Relaxed surfaces of BaRu6O12 (P4/n)

Miller indices refer to the conventional cell with roughly a = 10.0 Å, c = 9.5 Å. A slab's termination, or an adsorbate's site, needn't be the most stable one. Unless it was free, the lattice is the bulk crystal's, which may come from another functional.

A (100) slab with S added as an adsorbate (Ba4O48Ru24S), relaxed in RPBE with the first 38 atoms held:
77
Lattice="9.5168 0 0 0 10.0452 0 0 0 25.3982" pbc="T T F"
O 0.792 4.188 6.659
O 3.968 4.174 6.665
O 7.134 4.171 6.663
O 5.552 2.038 7.65
Ru 3.968 0.838 7.747
Ru 7.13 0.833 7.747
O 2.375 2.042 7.661
O 8.72 2.039 7.66
Ru 2.379 4.012 7.715
Ru 5.552 4.001 7.732
Ru 8.723 4.007 7.715
O 8.717 9.624 7.743
Ru 0.792 0.835 7.78
O 2.385 9.634 7.768
O 5.546 9.629 7.766
O 2.373 5.921 8.301
O 5.557 5.916 8.303
O 8.722 5.915 8.308
O 3.947 4.036 9.15
O 0.791 4.012 9.174
O 7.156 4.03 9.152
Ru 3.969 6.061 9.548
Ru 0.787 6.024 9.559
Ru 7.138 6.05 9.564
O 0.795 7.981 9.642
O 7.135 7.999 9.649
O 0.796 0.525 9.739
O 3.956 0.504 9.708
O 7.145 0.504 9.708
O 3.966 8.002 9.66
Ru 2.379 9.196 9.741
Ru 8.729 9.201 9.716
Ru 5.547 9.212 9.753
O 8.722 5.95 10.779
O 2.382 5.957 10.76
O 5.55 5.968 10.758
Ba 2.89 2.511 11.226
Ba 8.229 2.511 11.226
O 2.363 9.127 11.679
O 5.551 9.107 11.688
O 8.709 9.116 11.674
O 0.82 4.401 12.568
O 4.025 4.439 12.613
Ru 5.565 5.822 12.689
Ru 2.412 5.795 12.765
Ru 8.754 5.794 12.786
O 3.967 7.043 12.803
O 7.149 4.512 12.873
O 0.835 7.056 12.866
O 7.148 7.052 12.853
Ru 3.953 9.017 12.867
Ru 7.124 9.045 12.869
Ru 0.772 9.053 12.857
O 0.719 0.972 13.327
O 3.924 0.979 13.312
O 7.138 0.975 13.341
O 2.389 9.106 14.191
O 5.507 9.112 14.192
O 8.692 9.003 14.287
Ru 0.65 4.235 14.531
Ru 3.854 4.243 14.575
Ru 2.333 1.062 14.728
Ru 5.493 1.08 14.726
O 2.241 3.024 14.693
O 5.475 5.563 14.725
Ru 8.686 1.03 14.765
O 8.629 3.016 14.849
O 5.435 3.052 14.843
O 2.298 5.571 14.861
O 8.66 5.637 14.861
Ru 7.039 4.252 15.072
Ba 1.061 7.695 15.714
O 3.912 0.827 15.815
O 7.068 0.765 15.825
Ba 6.655 7.569 15.802
O 0.759 0.693 15.866
S 7.007 4.696 17.243
